Relaxed structures: C2/m NbSb2(001) on I41/amd YVO4(110)

5 cells of NbSb2(001) on 3 of YVO4(110), with [100] along [1-10]; the film is strained by +3.1% and −2.1% in the plane and −0.1% along its normal. The learned potential PET-MAD placed the film on the substrate, for up to three pairs of terminations. DFT then relaxed up to 6 Å on each side of the interface, with the rest of the substrate held and the rest of the film rigid, and the same atoms of each slab alone.

The interface (20 Nb, 96 O, 40 Sb, 24 V and 24 Y atoms), relaxed in r2SCAN+rVV10:
204
Lattice="-8.5175 5.3275 0 -0.7395 -10.6549 0 0 0 48" pbc="T T F"
O -2.049 -9.444 6.981
O -2.013 -6.54 6.973
O -4.642 -4.116 6.981
O -4.606 -1.213 6.973
O -7.234 1.211 6.981
O -7.198 4.115 6.973
V -2.037 -7.99 7.844
V -4.629 -2.663 7.844
V -7.222 2.665 7.844
Y -6.298 -5.327 8.073
Y -0.373 -5.327 8.073
Y -2.965 0.001 8.073
O -3.47 -8.358 8.794
O -0.611 -7.622 8.804
O -6.062 -3.031 8.794
O -3.203 -2.294 8.804
O -8.655 2.297 8.794
O -5.796 3.033 8.804
O -4.717 -5.743 9.571
O -7.878 -4.906 9.565
O -1.953 -4.906 9.565
O -7.31 -0.416 9.571
O -1.385 -0.416 9.571
O -4.546 0.421 9.565
Y -7.591 -2.663 10.429
Y -1.666 -2.663 10.429
Y -4.259 2.664 10.429
V -3.332 -5.327 10.482
V -5.925 0.001 10.482
V 0 0.001 10.482
O -0.936 -9.244 11.403
O -3.131 -6.741 11.396
O -3.529 -3.916 11.403
O -5.724 -1.414 11.396
O -6.121 1.411 11.403
O -8.316 3.914 11.396
O -6.493 -3.913 12.05
O -0.568 -3.913 12.05
O -3.16 1.415 12.05
O -6.095 -6.743 12.052
O -8.688 -1.416 12.052
O -2.763 -1.416 12.052
Y -2.036 -7.991 12.982
V -6.295 -5.327 12.982
V -0.37 -5.327 12.982
Y -4.628 -2.664 12.982
V -2.962 0 12.982
Y -7.221 2.664 12.982
O -7.662 -5.763 13.911
O -1.738 -5.763 13.911
O -4.927 -4.892 13.911
O -4.33 -0.435 13.911
O -7.52 0.435 13.911
O -1.595 0.435 13.911
O -3.631 -7.556 14.565
O -8.959 -3.099 14.565
O -3.034 -3.099 14.565
O -6.223 -2.228 14.565
O -0.298 -2.228 14.565
O -5.627 2.228 14.565
Y -3.332 -5.327 15.494
V -7.591 -2.664 15.494
V -1.666 -2.664 15.494
Y -5.925 0 15.494
Y 0 0 15.494
V -4.259 2.664 15.494
O -5.205 -6.571 16.422
O -7.384 -4.084 16.422
O -1.459 -4.084 16.422
O -7.798 -1.243 16.422
O -1.873 -1.244 16.422
O -4.052 1.244 16.422
O -1.829 -9.412 17.077
O -2.243 -6.571 17.077
O -4.421 -4.084 17.077
O -4.836 -1.244 17.077
O -7.014 1.244 17.077
O -7.428 4.084 17.077
V -2.036 -7.991 18.005
Y -6.295 -5.327 18.005
Y -0.37 -5.327 18.005
V -4.628 -2.664 18.005
Y -2.962 0 18.005
V -7.221 2.664 18.005
O -3.404 -8.426 18.934
O -0.668 -7.556 18.934
O -5.996 -3.099 18.934
O -3.261 -2.228 18.934
O -8.589 2.229 18.934
O -5.854 3.099 18.934
O -4.7 -5.763 19.588
O -7.889 -4.892 19.588
O -1.964 -4.892 19.588
O -7.293 -0.435 19.588
O -1.368 -0.435 19.588
O -4.557 0.435 19.588
V -3.332 -5.327 20.517
Y -7.591 -2.664 20.517
Y -1.666 -2.664 20.517
V -5.925 0 20.517
V 0 0 20.517
Y -4.259 2.664 20.517
O -3.528 -3.9 21.438
O -5.73 -1.42 21.448
O -0.961 -9.25 21.469
O -3.128 -6.735 21.466
O -6.133 1.403 21.465
O -8.306 3.921 21.467
O -6.084 -6.767 22.059
O -6.47 -3.914 22.079
O -0.584 -3.928 22.083
O -8.675 -1.414 22.088
O -2.788 -1.389 22.101
O -3.197 1.449 22.123
V -6.199 -5.337 22.964
V -0.369 -5.332 22.998
Y -4.632 -2.662 23.033
V -3.054 0.012 23.022
Y -2.08 -8.001 23.069
Y -7.192 2.676 23.08
O -4.784 -4.914 23.826
O -1.733 -5.807 23.938
O -4.465 -0.425 23.895
O -7.519 0.461 23.944
O -7.509 -5.74 23.973
O -1.731 0.428 24.022
O -8.918 -3.178 24.517
O -0.293 -2.165 24.541
O -3.112 -2.944 24.735
O -6.138 -2.428 24.776
O -3.542 -7.693 24.888
O -5.689 2.433 24.85
Y -8.492 5.263 25.228
Y -3.252 -5.193 25.385
Y -6.041 -0.128 25.42
V -7.621 -2.841 25.615
V -1.666 -2.581 25.641
V -4.996 -7.959 25.784
O -4.852 -6.227 26.534
O -1.621 -4.114 26.535
O -7.775 -1.336 26.479
O -4.487 0.978 26.525
O -7.989 -4.16 26.806
O -0.784 -1.285 26.927
Nb -1.778 -2.853 28.232
Nb -4.212 -6.463 28.388
Nb -7.387 -2.072 28.404
Nb -0.082 0.028 28.423
Nb -5.038 1.371 28.378
Sb -1.701 -7.875 28.721
Sb -4.757 -3.524 28.685
Sb -7.89 0.803 28.747
Sb -6.921 -6.747 28.996
Sb -2.862 -0.31 28.988
Sb -2.422 -5.046 30.297
Sb -5.666 -0.782 30.396
Sb -7.708 -3.962 30.541
Sb -0.451 -1.856 30.593
Sb -4.445 -8.211 30.664
Nb -8.488 -1.229 30.939
Nb -1.982 -9.736 31.044
Nb -5.239 -5.451 31.013
Nb -3.261 -2.354 30.997
Nb -6.516 1.935 31.063
Sb -1.725 -7.678 33.001
Sb -6.983 -6.612 33.001
Sb -4.984 -3.416 33.001
Sb -2.985 -0.219 33.001
Sb -8.243 0.846 33.001
Sb -0.792 -10.531 33.561
Sb -4.051 -6.269 33.561
Sb -2.052 -3.072 33.561
Sb -7.31 -2.007 33.561
Sb -5.311 1.19 33.561
Nb -5.779 -7.405 35.521
Nb -3.78 -4.208 35.521
Nb -9.038 -3.143 35.521
Nb -1.781 -1.012 35.521
Nb -7.039 0.054 35.521
Sb -3.339 -8.915 36.097
Sb -1.34 -5.718 36.097
Sb -6.598 -4.653 36.097
Sb -4.599 -1.456 36.097
Sb -7.858 2.806 36.097
Sb -0.972 -10.403 37.724
Sb -4.231 -6.141 37.724
Sb -2.232 -2.945 37.724
Sb -7.491 -1.879 37.724
Sb -5.491 1.317 37.724
Nb -1.798 -7.661 38.264
Nb -7.056 -6.595 38.264
Nb -5.057 -3.399 38.264
Nb -3.058 -0.202 38.264
Nb -8.316 0.863 38.264
Sb -3.631 -8.738 40.227
Sb -1.632 -5.541 40.227
Sb -6.89 -4.476 40.227
Sb -4.891 -1.279 40.227
Sb -8.15 2.983 40.227
Sb -0.859 -8.253 40.982
Sb -6.117 -7.187 40.982
Sb -4.118 -3.991 40.982
Sb -2.119 -0.794 40.982
Sb -7.377 0.271 40.982

The strained slab of C2/m NbSb2(001) alone (20 Nb and 40 Sb atoms), relaxed in r2SCAN+rVV10:
60
Lattice="-8.5175 5.3275 0 -0.7395 -10.6549 0 0 0 25.6" pbc="T T F"
Nb -0.917 -10.403 6.63
Sb -1.687 -7.693 6.57
Sb -6.945 -6.628 6.569
Nb -4.176 -6.14 6.63
Sb -4.947 -3.431 6.57
Nb -2.178 -2.944 6.63
Nb -7.436 -1.878 6.63
Sb -2.947 -0.235 6.569
Sb -8.206 0.831 6.569
Nb -5.436 1.317 6.63
Sb -4.468 -8.186 8.537
Sb -2.469 -4.99 8.538
Sb -7.727 -3.924 8.538
Sb -0.469 -1.793 8.538
Sb -5.728 -0.727 8.538
Nb -2.032 -9.704 8.982
Nb -5.292 -5.442 8.982
Nb -3.292 -2.246 8.983
Nb -8.551 -1.181 8.982
Nb -6.551 2.016 8.982
Sb -1.783 -7.621 11.004
Sb -7.042 -6.556 11.004
Sb -5.043 -3.359 11.004
Sb -3.043 -0.163 11.004
Sb -8.302 0.903 11.004
Sb -0.851 -10.475 11.564
Sb -4.11 -6.213 11.564
Sb -2.11 -3.016 11.564
Sb -7.369 -1.951 11.564
Sb -5.369 1.246 11.564
Nb -5.838 -7.348 13.525
Nb -3.838 -4.152 13.525
Nb -9.097 -3.086 13.525
Nb -1.839 -0.955 13.525
Nb -7.098 0.11 13.525
Sb -3.397 -8.858 14.101
Sb -1.398 -5.662 14.101
Sb -6.657 -4.596 14.101
Sb -4.657 -1.4 14.101
Sb -7.916 2.862 14.101
Sb -1.031 -10.347 15.727
Sb -4.29 -6.085 15.727
Sb -2.291 -2.889 15.727
Sb -7.549 -1.823 15.727
Sb -5.55 1.373 15.727
Nb -1.856 -7.604 16.268
Nb -7.115 -6.539 16.268
Nb -5.115 -3.342 16.268
Nb -3.116 -0.146 16.268
Nb -8.374 0.92 16.268
Sb -3.689 -8.681 18.231
Sb -1.69 -5.485 18.231
Sb -6.949 -4.419 18.231
Sb -4.949 -1.223 18.231
Sb -8.208 3.039 18.231
Sb -0.917 -8.196 18.985
Sb -6.176 -7.131 18.985
Sb -4.176 -3.934 18.985
Sb -2.177 -0.738 18.985
Sb -7.435 0.328 18.985

The interface (20 Nb, 96 O, 40 Sb, 24 V and 24 Y atoms), relaxed in r2SCAN+rVV10:
204
Lattice="-8.5175 5.3275 0 -0.7395 -10.6549 0 0 0 48" pbc="T T F"
O -2.049 -9.444 6.679
O -2.013 -6.54 6.67
O -4.642 -4.116 6.679
O -4.606 -1.213 6.67
O -7.234 1.211 6.679
O -7.198 4.115 6.67
V -2.037 -7.99 7.541
V -4.629 -2.663 7.541
V -7.222 2.665 7.541
Y -6.298 -5.327 7.771
Y -0.373 -5.327 7.771
Y -2.965 0.001 7.771
O -3.47 -8.358 8.492
O -0.611 -7.622 8.502
O -6.062 -3.031 8.492
O -3.203 -2.294 8.502
O -8.655 2.297 8.492
O -5.796 3.033 8.502
O -4.717 -5.743 9.268
O -7.878 -4.906 9.262
O -1.953 -4.906 9.262
O -7.31 -0.416 9.268
O -1.385 -0.416 9.268
O -4.546 0.421 9.262
Y -7.591 -2.663 10.126
Y -1.666 -2.663 10.126
Y -4.259 2.664 10.126
V -3.332 -5.327 10.179
V -5.925 0.001 10.179
V 0 0.001 10.179
O -0.936 -9.244 11.1
O -3.131 -6.741 11.094
O -3.529 -3.916 11.1
O -5.724 -1.414 11.094
O -6.121 1.411 11.1
O -8.316 3.914 11.094
O -6.095 -6.743 11.75
O -6.493 -3.913 11.747
O -0.568 -3.913 11.747
O -8.688 -1.416 11.75
O -2.763 -1.416 11.75
O -3.16 1.415 11.747
Y -2.036 -7.991 12.679
V -6.295 -5.327 12.679
V -0.37 -5.327 12.679
Y -4.628 -2.664 12.679
V -2.962 0 12.679
Y -7.221 2.664 12.679
O -7.662 -5.763 13.608
O -1.738 -5.763 13.608
O -4.927 -4.892 13.608
O -4.33 -0.435 13.608
O -7.52 0.435 13.608
O -1.595 0.435 13.608
O -3.631 -7.556 14.262
O -8.959 -3.099 14.262
O -3.034 -3.099 14.262
O -6.223 -2.228 14.262
O -0.298 -2.228 14.262
O -5.627 2.228 14.262
Y -3.332 -5.327 15.191
V -7.591 -2.664 15.191
V -1.666 -2.664 15.191
Y -5.925 0 15.191
Y 0 0 15.191
V -4.259 2.664 15.191
O -5.205 -6.571 16.12
O -7.384 -4.084 16.12
O -1.459 -4.084 16.12
O -7.798 -1.243 16.12
O -1.873 -1.244 16.12
O -4.052 1.244 16.12
O -1.829 -9.412 16.774
O -2.243 -6.571 16.774
O -4.421 -4.084 16.774
O -4.836 -1.244 16.774
O -7.014 1.244 16.774
O -7.428 4.084 16.774
V -2.036 -7.991 17.703
Y -6.295 -5.327 17.703
Y -0.37 -5.327 17.703
V -4.628 -2.664 17.703
Y -2.962 0 17.703
V -7.221 2.664 17.703
O -3.404 -8.426 18.631
O -0.668 -7.556 18.631
O -5.996 -3.099 18.631
O -3.261 -2.228 18.631
O -8.589 2.229 18.631
O -5.854 3.099 18.631
O -4.7 -5.763 19.285
O -7.889 -4.892 19.285
O -1.964 -4.892 19.285
O -7.293 -0.435 19.285
O -1.368 -0.435 19.285
O -4.557 0.435 19.285
V -3.332 -5.327 20.214
Y -7.591 -2.664 20.214
Y -1.666 -2.664 20.214
V -5.925 0 20.214
V 0 0 20.214
Y -4.259 2.664 20.214
O -0.95 -9.233 21.137
O -3.543 -3.904 21.129
O -5.732 -1.418 21.138
O -3.116 -6.731 21.164
O -6.134 1.409 21.151
O -8.318 3.911 21.153
O -2.785 -1.367 21.746
O -6.084 -6.748 21.793
O -6.509 -3.916 21.786
O -0.563 -3.926 21.842
O -8.653 -1.426 21.828
O -3.2 1.448 21.826
V -6.305 -5.333 22.708
Y -4.658 -2.659 22.697
V -2.972 0.016 22.71
Y -2.017 -7.989 22.762
V -8.837 -0.013 22.757
Y -7.21 2.661 22.756
O -7.682 -5.771 23.617
O -1.556 0.456 23.575
O -1.668 -5.797 23.709
O -4.96 -4.894 23.66
O -4.322 -0.438 23.662
O -7.463 0.411 23.681
O -2.998 -3.168 24.089
O -3.598 -7.516 24.375
O -8.957 -3.132 24.413
O -6.185 -2.256 24.367
O -0.178 -2.293 24.449
O -5.608 2.281 24.358
Y -3.29 -5.274 25.117
Y -0.056 -0.069 25.122
V -1.75 -2.63 25.168
Y -5.866 0.01 25.219
V -4.99 -7.927 25.319
V -7.524 -2.778 25.314
O -2.033 -1.135 25.843
O -7.374 -4.336 26.128
O -4.027 1.319 26.137
O -5.037 -6.364 26.244
O -1.895 -3.902 26.267
O -7.725 -1.416 26.289
Sb -6.197 -5.316 27.718
Sb -6.982 1.761 27.71
Sb -1.107 -6.267 27.772
Sb -4.523 -1.659 27.774
Sb -1.156 0.484 28.052
Nb -6.683 3.739 29.584
Nb -2.113 -7.962 29.731
Nb -5.311 -3.615 29.674
Nb -8.57 0.741 29.685
Nb -3.217 -0.313 29.752
Sb -2.92 -5.125 30.036
Sb -8.155 -4.093 30.103
Sb -6.191 -0.825 30.106
Sb -4.174 2.36 30.159
Sb -0.924 -1.931 30.276
Sb -0.489 -6.632 31.794
Sb -5.781 -5.597 31.789
Sb -3.761 -2.364 31.809
Sb -7.004 1.909 31.849
Sb -1.74 0.867 31.935
Nb -3.317 -7.074 32.321
Nb -1.311 -3.903 32.348
Nb -6.565 -2.837 32.297
Nb -4.554 0.397 32.317
Nb -7.837 4.618 32.339
Sb -3.032 -5.018 34.302
Sb -8.291 -3.952 34.302
Sb -1.033 -1.821 34.302
Sb -6.292 -0.756 34.302
Sb -4.292 2.441 34.302
Sb -2.099 -7.871 34.862
Sb -5.359 -3.609 34.862
Sb -3.359 -0.413 34.862
Sb -8.618 0.653 34.862
Sb -6.619 3.849 34.862
Nb -1.828 -5.807 36.816
Nb -7.086 -4.742 36.816
Nb -5.087 -1.545 36.816
Nb -3.088 1.651 36.816
Nb -8.346 2.717 36.816
Sb -4.663 -6.26 37.361
Sb -2.664 -3.064 37.361
Sb -7.922 -1.998 37.361
Sb -0.664 0.133 37.361
Sb -5.923 1.198 37.361
Sb -2.291 -7.738 39.052
Sb -5.55 -3.476 39.052
Sb -3.55 -0.28 39.052
Sb -8.809 0.786 39.052
Sb -6.809 3.982 39.052
Nb -3.138 -4.991 39.533
Nb -8.397 -3.925 39.533
Nb -1.139 -1.794 39.533
Nb -6.397 -0.729 39.533
Nb -4.398 2.467 39.533
Sb -5.035 -6.022 41.305
Sb -3.036 -2.826 41.305
Sb -8.294 -1.76 41.305
Sb -1.037 0.37 41.305
Sb -6.295 1.436 41.305

The strained slab of C2/m NbSb2(001) alone (20 Nb and 40 Sb atoms), relaxed in r2SCAN+rVV10:
60
Lattice="-8.5175 5.3275 0 -0.7395 -10.6549 0 0 0 26.88" pbc="T T F"
Sb -1.382 -6.05 6.725
Sb -6.642 -5.12 6.689
Sb -4.506 -1.714 6.689
Sb -1.191 0.593 6.848
Sb -6.548 1.548 6.841
Nb -2.124 -7.92 8.605
Nb -5.392 -3.535 8.58
Nb -3.216 -0.286 8.614
Nb -8.54 0.769 8.607
Nb -6.623 3.742 8.614
Sb -2.983 -5.046 9.002
Sb -8.211 -4.04 9.039
Sb -6.178 -0.781 9.044
Sb -0.906 -1.902 9.103
Sb -4.16 2.371 9.098
Sb -0.499 -6.604 10.695
Sb -5.776 -5.549 10.732
Sb -3.753 -2.316 10.731
Sb -1.757 0.872 10.827
Sb -7.03 1.914 10.825
Nb -3.32 -7.06 11.245
Nb -1.317 -3.855 11.242
Nb -6.555 -2.804 11.237
Nb -4.559 0.424 11.239
Nb -7.85 4.632 11.24
Sb -3.044 -4.992 13.216
Sb -8.302 -3.927 13.216
Sb -1.044 -1.796 13.216
Sb -6.303 -0.731 13.216
Sb -4.304 2.466 13.216
Sb -2.111 -7.846 13.775
Sb -5.37 -3.584 13.775
Sb -3.371 -0.387 13.775
Sb -8.629 0.678 13.775
Sb -6.63 3.875 13.775
Nb -1.839 -5.782 15.73
Nb -7.098 -4.716 15.73
Nb -5.098 -1.52 15.73
Nb -3.099 1.677 15.73
Nb -8.357 2.742 15.73
Sb -4.674 -6.235 16.274
Sb -2.675 -3.038 16.274
Sb -7.934 -1.973 16.274
Sb -0.676 0.158 16.274
Sb -5.934 1.224 16.274
Sb -2.302 -7.713 17.966
Sb -5.561 -3.451 17.966
Sb -3.562 -0.255 17.966
Sb -8.82 0.811 17.966
Sb -6.821 4.007 17.966
Nb -3.15 -4.966 18.447
Nb -8.408 -3.9 18.447
Nb -1.15 -1.769 18.447
Nb -6.409 -0.704 18.447
Nb -4.409 2.493 18.447
Sb -5.047 -5.997 20.219
Sb -3.047 -2.801 20.219
Sb -8.306 -1.735 20.219
Sb -1.048 0.396 20.219
Sb -6.306 1.461 20.219

The interface (20 Nb, 96 O, 40 Sb, 24 V and 24 Y atoms), relaxed in r2SCAN+rVV10:
204
Lattice="-8.5175 5.3275 0 -0.7395 -10.6549 0 0 0 48" pbc="T T F"
O -2.049 -9.444 6.887
O -2.013 -6.54 6.878
O -4.642 -4.116 6.887
O -4.606 -1.213 6.878
O -7.234 1.211 6.887
O -7.198 4.115 6.878
V -2.037 -7.99 7.75
V -4.629 -2.663 7.75
V -7.222 2.665 7.75
Y -6.298 -5.327 7.979
Y -0.373 -5.327 7.979
Y -2.965 0.001 7.979
O -3.47 -8.358 8.7
O -0.611 -7.622 8.71
O -6.062 -3.031 8.7
O -3.203 -2.294 8.71
O -8.655 2.297 8.7
O -5.796 3.033 8.71
O -4.717 -5.743 9.477
O -7.878 -4.906 9.471
O -1.953 -4.906 9.471
O -7.31 -0.416 9.477
O -1.385 -0.416 9.477
O -4.546 0.421 9.471
Y -7.591 -2.663 10.335
Y -1.666 -2.663 10.335
Y -4.259 2.664 10.335
V -3.332 -5.327 10.388
V -5.925 0.001 10.388
V 0 0.001 10.388
O -0.936 -9.244 11.309
O -3.131 -6.741 11.302
O -3.529 -3.916 11.309
O -5.724 -1.414 11.302
O -6.121 1.411 11.309
O -8.316 3.914 11.302
O -6.095 -6.743 11.958
O -6.493 -3.913 11.956
O -0.568 -3.913 11.956
O -8.688 -1.416 11.958
O -2.763 -1.416 11.958
O -3.16 1.415 11.956
Y -2.036 -7.991 12.888
V -6.295 -5.327 12.888
V -0.37 -5.327 12.888
Y -4.628 -2.664 12.888
V -2.962 0 12.888
Y -7.221 2.664 12.888
O -7.662 -5.763 13.817
O -1.738 -5.763 13.817
O -4.927 -4.892 13.817
O -4.33 -0.435 13.817
O -7.52 0.435 13.817
O -1.595 0.435 13.817
O -3.631 -7.556 14.471
O -8.959 -3.099 14.471
O -3.034 -3.099 14.471
O -6.223 -2.228 14.471
O -0.298 -2.228 14.471
O -5.627 2.228 14.471
Y -3.332 -5.327 15.399
V -7.591 -2.664 15.399
V -1.666 -2.664 15.399
Y -5.925 0 15.399
Y 0 0 15.399
V -4.259 2.664 15.399
O -5.205 -6.571 16.328
O -7.384 -4.084 16.328
O -1.459 -4.084 16.328
O -7.798 -1.243 16.328
O -1.873 -1.244 16.328
O -4.052 1.244 16.328
O -1.829 -9.412 16.982
O -2.243 -6.571 16.982
O -4.421 -4.084 16.982
O -4.836 -1.244 16.982
O -7.014 1.244 16.982
O -7.428 4.084 16.982
V -2.036 -7.991 17.911
Y -6.295 -5.327 17.911
Y -0.37 -5.327 17.911
V -4.628 -2.664 17.911
Y -2.962 0 17.911
V -7.221 2.664 17.911
O -3.404 -8.426 18.84
O -0.668 -7.556 18.84
O -5.996 -3.099 18.84
O -3.261 -2.228 18.84
O -8.589 2.229 18.84
O -5.854 3.099 18.84
O -4.7 -5.763 19.494
O -7.889 -4.892 19.494
O -1.964 -4.892 19.494
O -7.293 -0.435 19.494
O -1.368 -0.435 19.494
O -4.557 0.435 19.494
V -3.332 -5.327 20.423
Y -7.591 -2.664 20.423
Y -1.666 -2.664 20.423
V -5.925 0 20.423
V 0 0 20.423
Y -4.259 2.664 20.423
O -0.941 -9.242 21.355
O -3.131 -6.741 21.355
O -3.537 -3.913 21.352
O -5.723 -1.415 21.355
O -6.128 1.417 21.351
O -8.317 3.912 21.352
O -6.092 -6.729 22.002
O -6.498 -3.92 22.01
O -0.59 -3.915 22
O -8.697 -1.405 21.996
O -2.752 -1.412 22.004
O -3.156 1.405 22.002
V -6.292 -5.327 22.937
V -0.384 -5.325 22.923
V -2.955 -0.004 22.931
Y -7.233 2.668 22.945
Y -2.036 -7.994 22.953
Y -4.622 -2.664 22.955
O -4.345 -0.422 23.834
O -7.509 0.428 23.819
O -7.676 -5.75 23.854
O -1.753 -5.747 23.857
O -4.908 -4.906 23.854
O -1.579 0.412 23.859
O -5.687 2.297 24.541
O -3.573 -7.615 24.566
O -9.01 -3.057 24.558
O -3.081 -3.026 24.581
O -6.165 -2.283 24.561
O -0.239 -2.306 24.59
Y -5.943 0.006 25.32
Y -9.242 -5.322 25.367
Y -3.333 -5.331 25.375
V -1.664 -2.666 25.531
V -7.594 -2.65 25.496
V -4.267 2.659 25.485
O -7.618 -1.189 26.349
O -5.016 -6.566 26.393
O -7.585 -4.066 26.422
O -1.69 -4.108 26.427
O -1.636 -1.222 26.425
O -4.283 1.207 26.357
Sb -4.798 -2.761 28.723
Sb -8.032 1.396 28.735
Sb -1.648 -7.07 28.756
Sb -6.947 -6.101 28.799
Sb -2.93 0.255 28.829
Sb -4.17 -5.492 29.52
Sb -0.913 -9.797 29.555
Sb -7.371 -1.295 29.584
Sb -2.028 -2.425 29.664
Sb -5.324 1.887 29.669
Nb -0.725 -7.674 31.456
Nb -5.967 -6.609 31.481
Nb -3.969 -3.418 31.471
Nb -1.955 -0.252 31.501
Nb -7.218 0.825 31.498
Sb -3.533 -8.149 32.026
Sb -1.536 -4.948 32.038
Sb -6.799 -3.874 32.023
Sb -4.785 -0.692 32.032
Sb -8.037 3.568 32.027
Sb -1.138 -9.634 33.648
Sb -4.399 -5.374 33.646
Sb -2.404 -2.193 33.666
Sb -7.666 -1.125 33.654
Sb -5.657 2.082 33.66
Nb -1.958 -6.907 34.212
Nb -7.217 -5.841 34.212
Nb -5.218 -2.645 34.212
Nb -3.218 0.552 34.212
Nb -8.477 1.617 34.212
Sb -3.686 -8.036 36.174
Sb -1.687 -4.839 36.174
Sb -6.945 -3.774 36.174
Sb -4.946 -0.577 36.174
Sb -8.205 3.685 36.174
Sb -0.754 -7.693 36.734
Sb -6.012 -6.627 36.734
Sb -4.013 -3.431 36.734
Sb -2.014 -0.234 36.734
Sb -7.272 0.831 36.734
Nb -2.483 -8.825 38.723
Nb -0.484 -5.628 38.723
Nb -5.743 -4.563 38.723
Nb -3.743 -1.366 38.723
Nb -7.002 2.896 38.723
Sb -3.333 -6.071 39.192
Sb -8.591 -5.005 39.192
Sb -1.334 -2.874 39.192
Sb -6.592 -1.809 39.192
Sb -4.593 1.388 39.192
Nb -3.687 -8.071 41.123
Sb -0.912 -7.583 41.095
Sb -6.17 -6.518 41.095
Nb -1.687 -4.875 41.123
Nb -6.946 -3.809 41.123
Sb -4.171 -3.321 41.095
Nb -4.946 -0.613 41.123
Sb -2.171 -0.125 41.095
Sb -7.43 0.941 41.095
Nb -8.206 3.649 41.123

The strained slab of C2/m NbSb2(001) alone (20 Nb and 40 Sb atoms), relaxed in r2SCAN+rVV10:
60
Lattice="-8.5175 5.3275 0 -0.7395 -10.6549 0 0 0 25.6" pbc="T T F"
Sb -1.623 -7.109 6.625
Sb -6.881 -6.044 6.625
Sb -4.882 -2.846 6.625
Sb -2.882 0.349 6.625
Sb -8.14 1.416 6.625
Sb -0.869 -9.804 7.455
Sb -4.129 -5.542 7.454
Sb -2.129 -2.346 7.455
Sb -7.388 -1.28 7.455
Sb -5.388 1.916 7.455
Nb -0.733 -7.668 9.337
Nb -5.991 -6.603 9.337
Nb -3.992 -3.406 9.337
Nb -1.992 -0.209 9.337
Nb -7.251 0.856 9.337
Sb -3.556 -8.127 9.894
Sb -1.556 -4.931 9.894
Sb -6.815 -3.865 9.894
Sb -4.815 -0.668 9.894
Sb -8.075 3.594 9.894
Sb -1.165 -9.624 11.514
Sb -4.424 -5.362 11.513
Sb -2.425 -2.165 11.513
Sb -7.683 -1.1 11.513
Sb -5.684 2.097 11.514
Nb -1.98 -6.889 12.072
Nb -7.239 -5.824 12.072
Nb -5.24 -2.627 12.072
Nb -3.24 0.569 12.072
Nb -8.499 1.635 12.072
Sb -3.708 -8.018 14.034
Sb -1.709 -4.822 14.034
Sb -6.967 -3.756 14.034
Sb -4.968 -0.56 14.034
Sb -8.227 3.702 14.034
Sb -0.776 -7.675 14.594
Sb -6.034 -6.61 14.594
Sb -4.035 -3.413 14.594
Sb -2.036 -0.217 14.594
Sb -7.294 0.849 14.594
Nb -2.506 -8.807 16.583
Nb -0.506 -5.611 16.583
Nb -5.765 -4.545 16.583
Nb -3.765 -1.349 16.583
Nb -7.024 2.913 16.583
Sb -3.355 -6.053 17.052
Sb -8.613 -4.988 17.052
Sb -1.356 -2.857 17.052
Sb -6.614 -1.791 17.052
Sb -4.615 1.405 17.052
Nb -3.709 -8.054 18.983
Sb -0.934 -7.566 18.954
Sb -6.192 -6.5 18.954
Nb -1.709 -4.857 18.983
Nb -6.968 -3.792 18.983
Sb -4.193 -3.304 18.954
Nb -4.968 -0.595 18.983
Sb -2.193 -0.107 18.954
Sb -7.452 0.958 18.954
Nb -8.228 3.667 18.983
